Relaxed structures from a DFT study of Ti(N(CH3)2)2(CH3)Cl adsorbed on Al-terminated γ-TiAl(110)

They can include metastable forms and reference structures, such as a clean host or a free molecule. Learned potentials proposed many of the starting structures, and made any amorphous part.

A slab (Al48C5ClH15N2Ti37), relaxed in rev-vdW-DF2 with the first 48 atoms held:
108
Lattice="12.1905 0 0 -4.0635 11.2331 0 0 0 25" pbc="T T F"
Al 0 1.404 6
Al 4.064 1.404 6
Al 8.127 1.404 6
Al 0 4.212 6
Al 4.064 4.212 6
Al 8.127 4.212 6
Al 0 7.021 6
Al 4.064 7.021 6
Al 8.127 7.021 6
Al 0 9.829 6
Al 4.064 9.829 6
Al 8.127 9.829 6
Ti 2.032 0 7.404
Ti 6.095 0 7.404
Ti 10.159 0 7.404
Ti 2.032 2.808 7.404
Ti 6.095 2.808 7.404
Ti 10.159 2.808 7.404
Ti -2.032 5.617 7.404
Ti 2.032 5.617 7.404
Ti 6.095 5.617 7.404
Ti -2.032 8.425 7.404
Ti 2.032 8.425 7.404
Ti 6.095 8.425 7.404
Al 0 1.404 8.808
Al 4.064 1.404 8.808
Al 8.127 1.404 8.808
Al 0 4.212 8.808
Al 4.064 4.212 8.808
Al 8.127 4.212 8.808
Al 0 7.021 8.808
Al 4.064 7.021 8.808
Al 8.127 7.021 8.808
Al 0 9.829 8.808
Al 4.064 9.829 8.808
Al 8.127 9.829 8.808
Ti 2.032 0 10.212
Ti 6.095 0 10.212
Ti 10.159 0 10.212
Ti 2.032 2.808 10.212
Ti 6.095 2.808 10.212
Ti 10.159 2.808 10.212
Ti -2.032 5.617 10.212
Ti 2.032 5.617 10.212
Ti 6.095 5.617 10.212
Ti -2.032 8.425 10.212
Ti 2.032 8.425 10.212
Ti 6.095 8.425 10.212
Al -0.002 1.405 11.613
Al 4.07 1.42 11.634
Al 8.126 1.403 11.619
Al -0.006 4.223 11.642
Al 4.064 4.214 11.644
Al 8.136 4.223 11.639
Al -0.011 7.012 11.646
Al 4.062 7.024 11.649
Al 8.136 7.008 11.649
Al 0.002 9.83 11.619
Al 4.059 9.811 11.638
Al 8.128 9.828 11.61
Ti 2.051 0.011 13.012
Ti 6.101 0.001 13.025
Ti 10.163 2.817 13.03
Ti -2.036 8.422 13.024
Ti 6.071 11.225 13.015
Ti 2.001 2.825 13.054
Ti 6.138 2.833 13.068
Ti 2.039 5.623 13.067
Ti 6.085 5.619 13.073
Ti 1.978 8.401 13.082
Ti 6.142 8.403 13.069
Ti -2.023 5.614 13.171
Al -0.001 1.369 14.293
Al 4.069 1.427 14.343
Al 8.129 1.378 14.331
Al 4.059 9.805 14.346
Al 0.001 9.867 14.323
Al 8.125 9.868 14.287
Al 4.055 4.21 14.385
Al 4.066 7.027 14.391
Al 0.016 4.163 14.54
Al 8.123 4.191 14.479
Al -0.035 7.049 14.541
Al 8.134 7.053 14.568
Ti -1.952 5.648 15.951
H -2.542 8.895 16.412
N -0.256 4.221 16.487
N 8.536 7.075 16.497
H 10.747 2.445 16.574
H 1.483 5.464 16.614
C -0.455 7.223 16.693
Cl 8.704 3.969 16.821
H 6.867 5.768 16.822
H -0.806 8.255 16.79
H 0.624 7.235 16.906
C 8.911 8.39 17.047
H 0.247 2.255 17.127
C -0.628 2.935 17.116
H 8.022 9.049 17.112
H 1.689 3.828 17.246
C 0.976 4.669 17.175
C 7.364 6.625 17.29
H 6.627 7.447 17.35
H -0.883 6.66 17.562
H -2.867 8.296 18.07
H -0.95 3.083 18.162
H 0.766 5.022 18.201
H 7.655 6.343 18.317

A slab (Al48C5ClH15N2Ti37), relaxed in rev-vdW-DF2 with the first 48 atoms held:
108
Lattice="12.1905 0 0 -4.0635 11.2331 0 0 0 25" pbc="T T F"
Al 0 1.404 6
Al 4.064 1.404 6
Al 8.127 1.404 6
Al 0 4.212 6
Al 4.064 4.212 6
Al 8.127 4.212 6
Al 0 7.021 6
Al 4.064 7.021 6
Al 8.127 7.021 6
Al 0 9.829 6
Al 4.064 9.829 6
Al 8.127 9.829 6
Ti 2.032 0 7.404
Ti 6.095 0 7.404
Ti 10.159 0 7.404
Ti 2.032 2.808 7.404
Ti 6.095 2.808 7.404
Ti 10.159 2.808 7.404
Ti -2.032 5.617 7.404
Ti 2.032 5.617 7.404
Ti 6.095 5.617 7.404
Ti -2.032 8.425 7.404
Ti 2.032 8.425 7.404
Ti 6.095 8.425 7.404
Al 0 1.404 8.808
Al 4.064 1.404 8.808
Al 8.127 1.404 8.808
Al 0 4.212 8.808
Al 4.064 4.212 8.808
Al 8.127 4.212 8.808
Al 0 7.021 8.808
Al 4.064 7.021 8.808
Al 8.127 7.021 8.808
Al 0 9.829 8.808
Al 4.064 9.829 8.808
Al 8.127 9.829 8.808
Ti 2.032 0 10.212
Ti 6.095 0 10.212
Ti 10.159 0 10.212
Ti 2.032 2.808 10.212
Ti 6.095 2.808 10.212
Ti 10.159 2.808 10.212
Ti -2.032 5.617 10.212
Ti 2.032 5.617 10.212
Ti 6.095 5.617 10.212
Ti -2.032 8.425 10.212
Ti 2.032 8.425 10.212
Ti 6.095 8.425 10.212
Al 0.008 1.4 11.65
Al 8.123 1.401 11.639
Al 0.004 4.205 11.615
Al 4.063 4.215 11.619
Al 8.122 4.199 11.63
Al -0.002 7.019 11.613
Al 4.067 7.037 11.641
Al 8.127 7.02 11.613
Al -0.012 9.844 11.633
Al 4.065 9.821 11.647
Al 8.141 9.848 11.645
Al 4.056 1.397 11.652
Ti 2.032 5.627 13.024
Ti 6.106 5.627 13.024
Ti 10.147 5.607 13.006
Ti -2.037 8.433 13.003
Ti 2.046 2.799 13.066
Ti 6.064 2.792 13.059
Ti 10.169 2.787 13.052
Ti 1.974 8.44 13.067
Ti 6.164 8.449 13.078
Ti 2.042 11.224 13.063
Ti 6.078 11.225 13.064
Ti 2.034 0.028 13.185
Al -0.011 4.242 14.294
Al 8.126 4.193 14.344
Al 4.075 4.26 14.308
Al -0.021 6.996 14.318
Al 4.068 7.047 14.34
Al 8.14 6.986 14.32
Al 8.117 1.402 14.387
Al 4.066 9.816 14.382
Al -0.047 1.456 14.536
Al -0.005 9.8 14.458
Al 8.182 9.812 14.548
Al 4.087 1.429 14.588
Ti 1.947 0.059 15.969
N 0.184 1.357 16.5
N 3.822 1.362 16.529
H 1.159 3.247 16.607
H 2.926 3.294 16.599
C 8.577 9.554 16.646
H 6.67 11.213 16.57
H -3.102 8.587 16.723
H 1.325 11.132 16.688
H 7.502 9.388 16.83
Cl -0.636 9.493 16.751
C 11.16 0.807 17.148
C 4.991 0.768 17.224
H 10.384 1.593 17.196
C 0.439 2.646 17.17
C 3.608 2.665 17.182
H -0.497 3.232 17.236
H 5.801 1.518 17.279
H 4.565 3.215 17.266
H -3.29 10.16 17.523
H 11.365 0.465 18.178
H 0.817 2.503 18.199
H 3.201 2.55 18.204
H 4.734 0.457 18.253
